Relaxed surfaces of Zn2CdMgTe4 (I-4)

Miller indices refer to the conventional cell with roughly a = 6.3 Å, c = 12.5 Å. A slab's termination, or an adsorbate's site, needn't be the most stable one. Unless it was free, the lattice is the bulk crystal's, which may come from another functional.

A (110) slab (3 Cd, 3 Mg, 12 Te and 6 Zn atoms), relaxed in r2SCAN+rVV10 with the first 8 atoms held:
24
Lattice="7.6516 0 0 -2.451 7.2484 0 0 0 25.7244" pbc="T T F"
Te 3.828 2.64 11.65
Zn 3.826 0 11.76
Mg -1.226 3.624 11.76
Te -1.125 6.4 11.87
Te 2.687 6.441 13.907
Zn 0 0 13.99
Cd 2.6 3.624 13.99
Te -0.041 2.639 14.074
Te -1.301 6.333 6.997
Te 3.807 2.9 7.197
Mg 3.484 0.249 7.809
Zn 6.087 3.921 7.848
Zn 2.652 3.59 9.446
Cd -2.387 7.195 9.44
Te 0.109 2.788 9.469
Te 2.608 6.241 9.656
Te -1.175 6.238 16.063
Te 3.955 2.748 16.31
Zn -1.169 3.593 16.3
Mg 1.421 7.206 16.304
Cd 7.29 0.258 17.898
Zn 2.266 3.912 17.874
Te -0.018 2.922 18.556
Te 2.481 6.329 18.71

A (110) slab (6 Cd, 6 Mg, 24 Te and 12 Zn atoms), relaxed in r2SCAN+rVV10:
48
Lattice="8.921 0 0 0 12.4339 0 0 0 27.7615" pbc="T T F"
Te 4.594 5.072 6.817
Te 0.088 11.218 6.891
Zn 1.195 9.431 8.077
Mg 4.379 2.905 8.234
Zn 4.849 6.062 9.099
Te 6.58 8.028 9.231
Zn 8.803 12.254 9.195
Te 6.665 1.541 9.296
Te 2.159 1.564 9.368
Te 2.336 7.667 9.414
Cd 8.749 6.545 9.902
Cd 4.42 0.155 10.145
Te 4.42 4.716 11.448
Zn 2.36 3.042 11.531
Zn 6.776 9.185 11.541
Te 8.799 10.927 11.511
Mg 6.625 3.015 11.659
Te 0.094 4.471 11.706
Mg 2.087 9.251 11.693
Te 4.521 10.575 11.945
Te 2.392 1.515 13.737
Zn 0.017 6.066 13.81
Te 6.868 7.713 13.755
Cd 8.914 0.017 13.903
Cd 4.467 6.233 13.858
Te 6.513 1.496 14.007
Te 2.068 7.731 14.025
Zn 4.444 12.283 13.952
Te 8.861 4.358 15.817
Mg 2.374 3.034 16.068
Mg 6.757 9.232 16.102
Te 4.367 10.688 16.055
Zn 6.606 2.968 16.22
Zn 2.1 9.259 16.23
Te 4.582 4.71 16.251
Te 0.04 10.933 16.314
Cd 0.041 6.372 17.617
Cd 4.632 0.328 17.859
Te 2.125 1.45 18.347
Te 2.301 7.781 18.393
Te 6.801 1.811 18.53
Te 6.716 7.757 18.466
Zn 4.578 6.037 18.566
Zn 8.533 12.279 18.663
Mg 0.082 9.122 19.528
Zn 3.266 3.215 19.684
Te 4.373 5.001 20.87
Te 8.788 11.289 20.945

A (102) slab (5 Cd, 5 Mg, 20 Te and 10 Zn atoms), relaxed in r2SCAN+rVV10 with the first 8 atoms held:
40
Lattice="6.3081 0 0 0 17.7135 0 0 0 23.4276" pbc="T T F"
Te 1.559 0.077 11.618
Zn 3.154 2.182 11.702
Te 1.714 4.397 11.676
Zn 3.154 6.61 11.702
Mg 3.154 11.039 11.702
Te 1.44 13.228 11.702
Cd 3.154 15.467 11.702
Te 1.595 8.739 11.81
Te 1.46 4.596 7.013
Te 1.603 8.876 7.026
Te 1.301 -0.002 7.089
Te 1.404 13.163 7.179
Cd 2.703 2.265 7.815
Zn 2.702 6.694 7.828
Zn 2.717 11.049 7.836
Mg 2.704 15.481 7.802
Mg 0.05 4.438 9.395
Cd 0.077 8.866 9.388
Te 4.737 11.164 9.437
Zn 0.043 13.282 9.413
Zn 0.066 17.704 9.396
Te 4.643 6.634 9.526
Te 4.884 15.496 9.462
Te 4.802 2.129 9.614
Te 4.754 6.68 13.825
Te 4.64 2.132 13.88
Te 4.893 11.01 13.878
Cd 0.076 4.366 14.017
Zn 0.058 8.792 14.004
Zn 0.049 13.221 13.994
Te 4.776 15.359 13.993
Mg 0.047 17.653 14
Zn 2.711 15.458 15.536
Zn 2.702 2.109 15.582
Mg 2.705 6.537 15.636
Cd 2.708 11.013 15.583
Te 1.398 13.357 16.236
Te 1.283 8.763 16.318
Te 1.573 17.633 16.314
Te 1.506 4.218 16.433

A (001) slab (3 Cd, 3 Mg, 12 Te and 6 Zn atoms), relaxed in r2SCAN+rVV10 with the first 14 atoms held:
24
Lattice="6.3081 0 0 0 6.3081 0 0 0 33.0308" pbc="T T F"
Te 4.713 1.714 11.835
Te 1.595 4.594 11.835
Cd 0 0 13.407
Zn 3.154 3.154 13.407
Te 1.714 1.595 14.978
Te 4.594 4.713 14.978
Zn 3.154 0 16.515
Mg 0 3.154 16.515
Te 4.749 1.44 18.052
Te 1.559 4.868 18.052
Zn 0 0 19.624
Cd 3.154 3.154 19.624
Te 1.44 1.559 21.195
Te 4.868 4.749 21.195
Zn 0 0 8.619
Te 1.658 1.788 8.666
Te 4.65 4.52 8.666
Mg 3.154 0 10.272
Zn 0 3.154 10.28
Mg 3.154 0 22.759
Zn 0 3.154 22.761
Te 4.522 1.915 24.342
Te 1.786 4.393 24.342
Cd 0 0 24.453

A (103) slab (6 Cd, 6 Mg, 24 Te and 12 Zn atoms), relaxed in r2SCAN+rVV10 with the first 18 atoms held:
48
Lattice="11.7529 0 0 3.3857 12.1534 0 0 0 24.7716" pbc="T T F"
Cd 9.963 0.499 10.654
Cd 11.656 6.575 10.654
Te 0.849 1.42 11.026
Te 2.542 7.496 11.026
Zn 4.086 5.41 11.52
Zn 5.779 11.487 11.52
Te 4.878 0.136 11.928
Te 6.57 6.213 11.928
Zn 8.27 4.244 12.386
Zn 9.963 10.321 12.386
Te 10.679 5.191 12.908
Te 12.372 11.268 12.908
Mg 12.454 3.079 13.252
Mg 14.146 9.156 13.252
Te 3.228 4.154 13.68
Te 4.921 10.23 13.68
Cd 4.884 1.913 14.118
Cd 6.577 7.99 14.118
Te 7.575 6.084 7.325
Te 6.11 0.301 7.424
Cd 7.392 11.096 8.217
Te 13.404 11.148 8.205
Te 11.738 4.991 8.33
Zn 9.189 4.616 8.529
Zn 10.926 10.637 8.629
Te 4.064 4.023 9.289
Zn 2.982 9.373 9.361
Zn 1.603 3.393 9.484
Mg 7.47 7.442 9.588
Te 5.61 9.661 9.565
Mg 5.706 1.873 9.803
Te 8.328 2.75 10.225
Te 9.939 8.84 10.197
Te 7.525 2.868 14.527
Te 9.28 8.886 14.49
Zn 9.215 0.83 14.989
Zn 10.638 6.553 15.158
Zn 1.685 0.107 15.304
Te 13.288 7.406 15.256
Zn 3.749 5.962 15.425
Te 11.566 1.8 15.565
Mg 9.191 11.086 16.131
Mg 7.805 4.999 16.322
Te 3.857 0.765 16.493
Te 5.759 6.842 16.596
Cd 12.45 9.551 16.583
Te 11.562 11.931 17.28
Te 10.07 5.773 17.46
